Relaxed point defects in W3Te2Se4 (Cm)

Each is one defect in a periodic cell, named by the atoms that it adds and removes. Nearby atoms may have rearranged, and its site needn't be the most stable one. Unless it was free, the lattice is the bulk crystal's, which may come from another functional.

Te in place of one W atom (Se24Te13W17, charge -1, atomic moments summing to 0.8 μB), relaxed in r2SCAN+rVV10:
54
Lattice="0 10.1561 0 6.7688 5.0781 6.764 10.8083 5.0781 -6.9235" pbc="T T T"
Se 10.819 11.865 -5.282
Se 10.553 8.543 -5.165
Te 10.862 15.275 -5.152
Te 8.782 5.084 -1.875
Te 5.91 10.098 -1.868
Te 11.695 10.162 -1.908
Te 14.539 15.271 -1.948
Se 3.11 1.519 -1.773
Te 2.97 5.128 -1.816
Se 11.69 6.799 -1.776
Se 8.803 8.46 -1.752
Se 14.64 8.484 -1.79
Se 14.57 11.86 -1.81
Se 11.686 13.539 -1.767
Se 5.881 3.37 -1.718
Se 5.893 6.781 -1.726
Se 2.963 8.428 -1.748
Se 8.791 11.85 -1.744
W 16.45 11.941 -0.15
W 16.545 15.322 -0.159
W 5.056 5.1 -0.054
W 7.807 6.871 -0.071
W 10.701 8.403 -0.092
W 7.943 10.139 -0.074
W 13.737 10.175 -0.127
W 10.699 11.923 -0.09
W 7.79 13.465 -0.073
W 13.601 13.485 -0.116
W 10.837 15.254 -0.105
W 13.597 17.032 -0.123
W 16.571 18.569 -0.148
Te 1.652 2.957 -0.036
W 1.942 6.919 -0.019
W 4.86 8.375 -0.043
W 2.128 10.048 -0.028
W 4.997 11.858 -0.049
Se 14.602 11.857 1.546
Se 14.663 18.641 1.521
Se 5.915 6.776 1.612
Se 8.825 8.461 1.6
Se 8.811 11.85 1.586
Se 5.904 13.53 1.602
Se 11.708 13.548 1.558
Se 11.716 16.947 1.56
Se 2.987 8.429 1.685
Te 11.732 10.163 1.702
Se 3.126 11.693 1.693
Te 8.82 15.239 1.706
Te 14.587 15.28 1.683
Te 3.014 5.13 1.75
Te 5.946 10.107 1.756
Te 6.775 5.114 4.985
Se 6.469 8.539 4.99
Se 6.753 11.869 5.115

Te in place of one W atom (Se24Te13W17, charge -3, atomic moments summing to 0.9 μB), relaxed in r2SCAN+rVV10:
54
Lattice="0 10.1561 0 6.7688 5.0781 6.764 10.8083 5.0781 -6.9235" pbc="T T T"
Se 10.884 8.385 -5.329
Se 10.826 11.818 -5.251
Te 10.723 15.234 -5.153
Te 8.802 5.07 -1.866
Te 11.676 10.114 -1.871
Te 14.629 15.193 -1.89
Te 2.966 5.152 -1.847
Se 5.932 6.697 -1.823
Se 11.701 6.741 -1.777
Se 8.773 8.43 -1.765
Se 14.59 8.424 -1.78
Te 5.776 10.135 -1.775
Se 8.772 11.821 -1.768
Se 14.526 11.841 -1.828
Se 11.679 13.5 -1.785
Se 5.926 3.409 -1.742
Se 3.004 8.366 -1.691
W 16.726 15.212 -0.152
W 5.059 5.106 -0.059
W 7.759 6.836 -0.072
W 4.958 8.156 -0.065
W 10.665 8.322 -0.09
W 7.931 10.131 -0.092
W 13.751 10.136 -0.109
W 10.663 11.919 -0.093
W 16.36 11.911 -0.141
W 4.818 12.072 -0.058
W 7.818 13.448 -0.08
W 13.555 13.414 -0.106
W 10.86 15.203 -0.1
W 13.588 16.991 -0.106
W 16.483 18.473 -0.136
W 2.099 3.372 -0.026
W 1.897 6.804 -0.02
Te 2.302 10.701 -0.04
Se 3.026 8.382 1.599
Se 8.775 8.445 1.589
Te 5.81 10.131 1.635
Se 8.775 11.814 1.589
Se 14.563 11.834 1.59
Se 11.691 13.502 1.584
Se 5.953 13.563 1.606
Te 14.673 15.192 1.641
Se 11.717 16.894 1.575
Se 14.621 18.579 1.563
Se 5.944 6.704 1.693
Te 11.702 10.114 1.668
Te 8.831 15.222 1.703
Te 3.012 5.147 1.781
Se 3.158 12.201 1.955
Se 9.908 7.151 4.706
Te 6.61 5.071 4.989
Se 6.749 11.825 5.098
Se 6.813 8.378 5.167

W in place of one Se atom (Se23Te12W19, charge +2), relaxed in r2SCAN+rVV10:
54
Lattice="0 10.1561 0 6.7688 5.0781 6.764 10.8083 5.0781 -6.9235" pbc="T T T"
Se 10.841 8.456 -5.249
Se 10.825 11.82 -5.248
Te 10.8 15.249 -5.177
Te 8.76 5.079 -1.873
Te 5.829 10.141 -1.856
Te 11.738 10.099 -1.898
Te 14.664 15.308 -1.931
Te 2.914 5.069 -1.806
Se 11.684 6.791 -1.804
Se 8.748 8.455 -1.79
W 14.624 8.557 -1.837
Se 8.788 11.843 -1.78
Se 14.638 11.881 -1.811
Se 11.707 13.542 -1.814
Se 2.895 1.672 -1.722
Se 5.841 3.36 -1.75
Se 5.831 6.767 -1.748
Se 2.896 8.437 -1.711
W 16.548 11.989 -0.16
W 16.756 15.217 -0.164
W 13.638 17.151 -0.169
W 16.438 18.5 -0.159
W 5.011 5.062 -0.07
W 7.745 6.87 -0.094
W 4.812 8.36 -0.061
W 10.637 8.355 -0.111
W 13.846 10.116 -0.117
W 7.925 10.154 -0.107
W 4.816 11.929 -0.072
W 10.71 11.938 -0.13
W 7.757 13.433 -0.099
W 13.614 13.488 -0.146
W 10.861 15.235 -0.128
W 1.89 3.271 -0.037
W 1.901 6.859 -0.003
W 2.035 10.136 -0.045
Se 14.677 11.92 1.527
Se 11.731 13.539 1.531
Se 11.695 16.941 1.538
Se 5.865 6.767 1.596
Se 2.932 8.466 1.634
Se 8.762 8.461 1.577
Te 11.708 10.139 1.647
Se 2.931 11.832 1.62
Se 8.812 11.841 1.554
Se 5.87 13.512 1.59
Te 14.681 15.28 1.593
Te 2.986 5.028 1.735
Te 5.877 10.149 1.692
Te 8.799 15.23 1.663
Se 14.645 18.622 1.659
Te 6.665 5.068 4.957
Se 6.77 8.455 5.056
Se 6.763 11.846 5.096

W in place of one Se atom (Se23Te12W19, charge -2, atomic moments summing to 1.6 μB), loosely relaxed in r2SCAN+rVV10:
54
Lattice="0 10.1561 0 6.7688 5.0781 6.764 10.8083 5.0781 -6.9235" pbc="T T T"
W 11.207 7.915 -5.645
Se 10.849 11.847 -5.184
Te 7.964 10.031 -5.095
Te 10.801 15.327 -5.058
Te 11.628 10.105 -1.895
Se 14.437 11.815 -1.913
Te 8.754 5.094 -1.844
Se 14.645 8.404 -1.751
Te 5.846 10.183 -1.804
Se 11.645 13.532 -1.762
Te 14.707 15.156 -1.804
Se 2.97 1.669 -1.689
Se 5.824 3.414 -1.687
Se 11.722 6.744 -1.738
Se 5.864 6.851 -1.692
Se 8.766 8.453 -1.718
Se 8.74 11.857 -1.732
Se 2.913 8.517 -1.632
W 16.231 11.88 -0.17
W 2.23 3.508 -0.147
W 10.671 8.34 -0.068
W 13.701 10.119 -0.136
W 10.649 11.924 -0.084
W 13.536 13.355 -0.103
W 7.75 13.483 -0.055
W 10.819 15.226 -0.073
W 13.626 16.962 -0.076
W 16.55 18.564 -0.094
W 4.965 5.174 -0.046
W 1.939 6.877 0.027
W 7.763 6.873 -0.034
W 4.845 8.431 0.011
W 7.905 10.163 -0.044
W 4.843 11.951 -0.008
W 16.834 15.166 -0.03
W 2.092 10.18 0.066
Se 8.792 8.461 1.622
Se 14.505 11.791 1.601
Se 8.771 11.873 1.6
Se 11.673 13.518 1.589
Se 5.857 13.599 1.613
Se 11.734 16.894 1.596
Se 14.63 18.594 1.558
Se 5.878 6.811 1.651
Se 2.955 8.483 1.705
Te 11.697 10.125 1.679
Se 2.935 11.943 1.708
Te 8.792 15.241 1.733
Te 2.979 5.147 1.819
Te 5.888 10.192 1.791
Te 9.749 10.371 4.799
Te 6.741 5.11 5.054
Se 6.839 8.385 5.223
Se 6.752 11.847 5.179

W in place of one Se atom (Se23Te12W19, charge -4), relaxed in r2SCAN+rVV10:
54
Lattice="0 10.1561 0 6.7688 5.0781 6.764 10.8083 5.0781 -6.9235" pbc="T T T"
Te 10.744 15.16 -5.303
Se 10.81 8.467 -5.242
Se 10.915 11.848 -5.228
Te 8.725 5.068 -1.874
W 14.578 8.575 -1.88
Te 11.778 10.093 -1.875
Se 14.63 11.944 -1.895
Te 14.669 15.415 -1.887
Te 2.938 5.026 -1.788
Se 11.605 6.751 -1.849
Se 8.738 8.448 -1.82
Te 5.838 10.145 -1.818
Se 8.79 11.826 -1.805
Se 11.689 13.545 -1.819
Se 2.892 1.669 -1.74
Se 5.829 3.349 -1.724
Se 5.831 6.757 -1.717
Se 2.937 8.419 -1.681
W 16.316 18.323 -0.298
W 16.491 12.06 -0.188
W 13.608 13.473 -0.165
W 16.845 15.251 -0.19
W 13.505 17.264 -0.227
W 7.754 6.89 -0.079
W 10.597 8.323 -0.132
W 7.974 10.137 -0.097
W 13.898 10.275 -0.146
W 10.668 11.944 -0.131
W 7.758 13.382 -0.095
W 10.8 15.214 -0.131
W 1.897 3.234 -0.014
W 5.002 5.044 -0.032
W 2.032 6.811 0.034
W 4.83 8.35 -0.027
W 2.145 10.156 -0.015
W 4.772 11.939 -0.045
Se 11.727 13.546 1.52
Te 14.65 15.374 1.494
Se 5.878 6.756 1.626
Se 8.792 8.45 1.615
Te 11.758 10.143 1.6
Se 8.825 11.825 1.584
Se 14.653 11.994 1.574
Se 5.875 13.492 1.614
Se 11.634 16.901 1.566
Se 14.61 18.664 1.611
Se 2.975 8.45 1.68
Te 5.902 10.158 1.702
Se 2.919 11.84 1.69
Te 8.775 15.204 1.665
Te 3.001 4.972 1.81
Te 6.641 5.012 5.045
Se 6.783 8.465 5.035
Se 6.909 11.859 5.081

W in place of one Se atom (Se23Te12W19, charge +1, atomic moments summing to 0.8 μB), relaxed in r2SCAN+rVV10:
54
Lattice="0 10.1561 0 6.7688 5.0781 6.764 10.8083 5.0781 -6.9235" pbc="T T T"
Se 10.839 8.453 -5.241
Se 10.836 11.816 -5.232
Te 10.791 15.245 -5.181
Te 8.76 5.081 -1.875
W 14.647 8.545 -1.874
Te 5.829 10.138 -1.861
Te 11.759 10.086 -1.903
Te 14.669 15.343 -1.911
Se 5.837 3.356 -1.751
Te 2.909 5.064 -1.802
Se 11.683 6.798 -1.805
Se 8.745 8.454 -1.794
Se 8.793 11.838 -1.785
Se 14.63 11.899 -1.81
Se 11.71 13.549 -1.815
Se 2.89 1.665 -1.72
Se 5.829 6.766 -1.747
Se 2.893 8.432 -1.706
W 16.539 11.996 -0.158
W 16.77 15.212 -0.164
W 13.613 17.181 -0.16
W 5.008 5.059 -0.071
W 7.744 6.871 -0.093
W 10.631 8.349 -0.119
W 4.814 8.362 -0.061
W 13.854 10.125 -0.125
W 7.924 10.151 -0.111
W 4.814 11.922 -0.074
W 10.716 11.937 -0.138
W 7.757 13.431 -0.106
W 13.611 13.502 -0.14
W 10.855 15.238 -0.127
W 16.446 18.477 -0.142
W 1.89 3.264 -0.032
W 1.906 6.853 0.004
W 2.033 10.133 -0.041
Se 8.82 11.84 1.545
Se 14.668 11.93 1.527
Se 11.727 13.539 1.53
Se 5.864 6.765 1.595
Se 2.935 8.464 1.637
Se 8.767 8.462 1.577
Te 11.727 10.143 1.639
Se 2.931 11.826 1.622
Se 5.871 13.507 1.585
Te 14.675 15.295 1.583
Se 11.683 16.936 1.551
Te 2.988 5.022 1.74
Te 5.88 10.148 1.691
Te 8.796 15.226 1.66
Se 14.642 18.631 1.653
Te 6.646 5.062 4.969
Se 6.772 8.45 5.057
Se 6.765 11.845 5.099

W in place of one Se atom (Se23Te12W19, charge -1, atomic moments summing to 0.8 μB), relaxed in r2SCAN+rVV10:
54
Lattice="0 10.1561 0 6.7688 5.0781 6.764 10.8083 5.0781 -6.9235" pbc="T T T"
W 11.168 7.918 -5.605
Se 10.843 11.853 -5.18
Te 7.958 10.021 -5.095
Te 10.798 15.32 -5.056
Te 11.631 10.099 -1.899
Se 14.44 11.808 -1.916
Te 8.754 5.096 -1.847
Se 14.646 8.397 -1.76
Te 5.847 10.185 -1.801
Se 11.647 13.53 -1.774
Te 14.709 15.148 -1.81
Se 2.979 1.669 -1.7
Se 5.834 3.416 -1.694
Se 11.729 6.743 -1.74
Se 5.852 6.849 -1.689
Se 8.767 8.448 -1.723
Se 8.742 11.854 -1.739
Se 2.904 8.535 -1.621
W 16.233 11.897 -0.167
W 2.207 3.451 -0.128
W 10.673 8.337 -0.072
W 13.707 10.105 -0.142
W 10.652 11.926 -0.094
W 13.531 13.349 -0.109
W 7.756 13.48 -0.058
W 10.825 15.221 -0.081
W 13.637 16.953 -0.081
W 16.539 18.562 -0.093
W 4.974 5.158 -0.043
W 1.926 6.904 0.037
W 7.758 6.875 -0.038
W 4.838 8.436 0.014
W 7.914 10.16 -0.049
W 4.85 11.973 -0.005
W 16.835 15.167 -0.036
W 2.092 10.229 0.074
Se 5.874 6.809 1.649
Se 8.795 8.458 1.619
Se 14.499 11.786 1.597
Se 8.78 11.869 1.595
Se 11.67 13.514 1.585
Se 5.874 13.601 1.621
Se 11.739 16.889 1.588
Se 14.624 18.591 1.559
Se 2.952 8.508 1.709
Te 11.696 10.124 1.673
Se 2.962 11.948 1.734
Te 8.798 15.243 1.726
Te 2.974 5.145 1.806
Te 5.899 10.198 1.785
Te 9.733 10.354 4.835
Te 6.741 5.117 5.06
Se 6.835 8.392 5.207
Se 6.751 11.856 5.184

W in place of one Se atom (Se23Te12W19, charge -3, atomic moments summing to 0.9 μB), loosely relaxed in r2SCAN+rVV10:
54
Lattice="0 10.1561 0 6.7688 5.0781 6.764 10.8083 5.0781 -6.9235" pbc="T T T"
Te 10.752 15.179 -5.274
Se 10.815 8.454 -5.231
Se 10.887 11.849 -5.248
Te 8.735 5.073 -1.88
Se 11.625 6.765 -1.851
W 14.581 8.57 -1.878
Te 11.771 10.104 -1.887
Se 14.624 11.947 -1.886
Te 14.672 15.397 -1.883
Te 2.933 5.024 -1.791
Se 8.736 8.452 -1.799
Te 5.834 10.141 -1.836
Se 8.786 11.833 -1.798
Se 11.694 13.553 -1.818
Se 2.893 1.667 -1.731
Se 5.831 3.348 -1.726
Se 5.828 6.756 -1.721
Se 2.931 8.416 -1.678
W 16.334 18.365 -0.275
W 16.495 12.056 -0.184
W 13.608 13.48 -0.159
W 16.84 15.222 -0.185
W 13.52 17.24 -0.211
W 7.744 6.872 -0.08
W 10.618 8.327 -0.135
W 7.943 10.15 -0.099
W 13.888 10.259 -0.149
W 4.791 11.924 -0.05
W 10.677 11.95 -0.133
W 7.759 13.406 -0.096
W 10.812 15.229 -0.133
W 1.889 3.238 -0.013
W 4.999 5.045 -0.037
W 2.013 6.801 0.032
W 4.834 8.355 -0.032
W 2.123 10.15 -0.022
Se 11.725 13.55 1.521
Te 14.665 15.352 1.51
Se 5.873 6.756 1.621
Se 8.788 8.455 1.59
Te 11.755 10.15 1.606
Se 8.823 11.83 1.572
Se 14.658 11.98 1.574
Se 5.876 13.49 1.607
Se 11.644 16.909 1.567
Se 14.615 18.66 1.61
Se 2.967 8.449 1.666
Te 5.896 10.154 1.715
Se 2.926 11.831 1.675
Te 8.784 15.21 1.669
Te 3.003 4.968 1.81
Te 6.644 5.028 5.029
Se 6.786 8.455 5.028
Se 6.885 11.859 5.095

W in place of one Te atom (Se24Te11W19, charge -2, atomic moments summing to 1.6 μB), relaxed in r2SCAN+rVV10:
54
Lattice="0 10.1561 0 6.7688 5.0781 6.764 10.8083 5.0781 -6.9235" pbc="T T T"
Se 10.806 11.855 -5.275
Te 10.815 15.173 -5.198
Se 10.906 8.267 -5.119
Te 8.748 5.084 -1.868
Se 14.597 8.375 -1.881
Te 5.824 10.127 -1.859
Te 11.681 10.191 -1.897
Se 14.682 11.962 -1.861
Te 2.881 5 -1.785
Se 11.636 6.818 -1.811
Se 8.727 8.461 -1.79
Se 8.762 11.869 -1.795
Se 11.762 13.651 -1.825
Se 2.92 1.622 -1.731
Se 5.814 3.352 -1.748
Se 5.817 6.74 -1.748
Se 2.896 8.389 -1.737
W 15.002 15.826 -1.351
W 13.813 10.185 -0.199
W 16.605 11.929 -0.171
W 13.702 13.626 -0.239
W 16.53 18.516 -0.23
W 4.982 5.046 -0.064
W 7.719 6.873 -0.09
W 4.806 8.335 -0.071
W 10.599 8.391 -0.106
W 2.073 10.094 -0.055
W 7.906 10.166 -0.11
W 4.813 11.896 -0.062
W 10.674 12.013 -0.148
W 7.724 13.43 -0.101
W 16.905 15.016 -0.05
W 10.838 15.31 -0.116
W 1.923 3.151 0.003
W 1.862 6.828 -0.04
W 13.38 17.125 -0.036
Se 14.645 11.927 1.433
Se 11.795 13.592 1.474
Se 14.658 18.684 1.501
Se 5.841 6.747 1.597
Se 2.927 8.401 1.621
Se 8.734 8.479 1.577
Te 11.748 10.213 1.581
Se 8.804 11.863 1.55
Se 5.85 13.501 1.597
Te 14.707 15.332 1.592
Te 2.921 5.031 1.717
Te 5.859 10.12 1.704
Se 2.97 11.729 1.657
Te 8.779 15.223 1.654
Se 11.552 16.982 1.677
Te 6.753 5.05 4.944
Se 6.659 11.743 5.049
Se 6.81 8.381 5.06

W in place of one Te atom (Se24Te11W19, charge +1, atomic moments summing to 0.8 μB), relaxed in r2SCAN+rVV10:
54
Lattice="0 10.1561 0 6.7688 5.0781 6.764 10.8083 5.0781 -6.9235" pbc="T T T"
W 10.79 15.205 -5.667
Se 10.811 8.432 -5.215
Se 10.808 11.877 -5.223
Te 14.627 15.228 -1.859
Te 8.771 5.079 -1.805
Se 11.682 6.765 -1.755
Se 14.57 8.45 -1.843
Te 5.836 10.157 -1.766
Te 11.682 10.162 -1.827
Se 14.588 11.855 -1.837
Se 2.936 1.739 -1.715
Se 5.851 3.38 -1.676
Te 2.934 5.079 -1.724
Se 5.851 6.774 -1.676
Se 2.937 8.418 -1.714
Se 8.764 8.455 -1.71
Se 8.763 11.859 -1.711
Se 11.688 13.551 -1.75
W 16.501 12.022 -0.193
W 16.487 18.424 -0.22
W 10.677 8.354 -0.06
W 2.142 10.159 -0.066
W 13.824 10.159 -0.116
W 10.675 11.968 -0.059
W 13.602 13.422 -0.097
W 10.867 15.239 -0.057
W 16.752 15.232 -0.138
W 13.599 17.043 -0.099
W 1.877 3.259 0.018
W 5.029 5.08 0.008
W 1.874 6.906 0.015
W 7.752 6.875 -0.018
W 4.807 8.356 0.004
W 7.938 10.16 -0.03
W 4.808 11.962 0.001
W 7.751 13.444 -0.016
Se 8.804 8.465 1.639
Se 8.803 11.849 1.64
Se 14.689 11.832 1.568
Se 11.734 13.535 1.609
Te 14.668 15.235 1.645
Se 11.733 16.936 1.607
Se 14.688 18.63 1.559
Se 5.866 6.78 1.677
Se 2.891 8.485 1.689
Te 5.873 10.158 1.748
Te 11.754 10.161 1.677
Se 2.895 11.826 1.685
Se 5.864 13.532 1.678
Te 8.814 15.237 1.737
Te 2.935 5.083 1.759
Te 6.741 5.073 5.001
Se 6.792 8.481 5.064
Se 6.795 11.807 5.053

W in place of one Te atom (Se24Te11W19, charge -1, atomic moments summing to 0.8 μB), relaxed in r2SCAN+rVV10:
54
Lattice="0 10.1561 0 6.7688 5.0781 6.764 10.8083 5.0781 -6.9235" pbc="T T T"
Se 10.815 11.836 -5.284
Te 10.803 15.151 -5.175
Se 10.905 8.263 -5.127
Te 8.749 5.091 -1.874
Se 14.585 8.393 -1.879
Te 5.823 10.126 -1.873
Te 11.674 10.207 -1.916
Te 2.901 4.985 -1.816
Se 11.636 6.827 -1.803
Se 8.734 8.47 -1.783
Se 8.764 11.875 -1.79
Se 14.682 11.962 -1.849
Se 11.765 13.664 -1.821
Se 2.909 1.617 -1.716
Se 5.818 3.349 -1.746
Se 5.823 6.744 -1.745
Se 2.888 8.375 -1.726
W 15.004 15.842 -1.356
W 13.782 10.192 -0.197
W 16.615 11.893 -0.171
W 13.709 13.65 -0.227
W 16.533 18.514 -0.233
W 4.974 5.045 -0.066
W 7.729 6.873 -0.089
W 4.813 8.344 -0.074
W 10.618 8.42 -0.106
W 2.026 10.079 -0.059
W 7.895 10.171 -0.11
W 4.82 11.884 -0.065
W 10.686 12.018 -0.147
W 7.731 13.443 -0.101
W 16.878 15.008 -0.056
W 10.83 15.313 -0.113
W 1.932 3.186 0.004
W 1.88 6.769 -0.043
W 13.391 17.123 -0.036
Se 14.646 11.927 1.426
Se 8.805 11.868 1.545
Se 11.794 13.601 1.478
Se 14.652 18.69 1.498
Se 5.843 6.751 1.591
Se 2.918 8.386 1.605
Se 8.742 8.488 1.571
Te 11.742 10.229 1.602
Se 2.958 11.723 1.638
Se 5.852 13.497 1.591
Te 14.702 15.335 1.616
Te 2.943 5.022 1.745
Te 5.856 10.12 1.712
Te 8.779 15.229 1.665
Se 11.556 16.992 1.672
Te 6.739 5.031 4.914
Se 6.681 11.727 5.05
Se 6.813 8.369 5.068
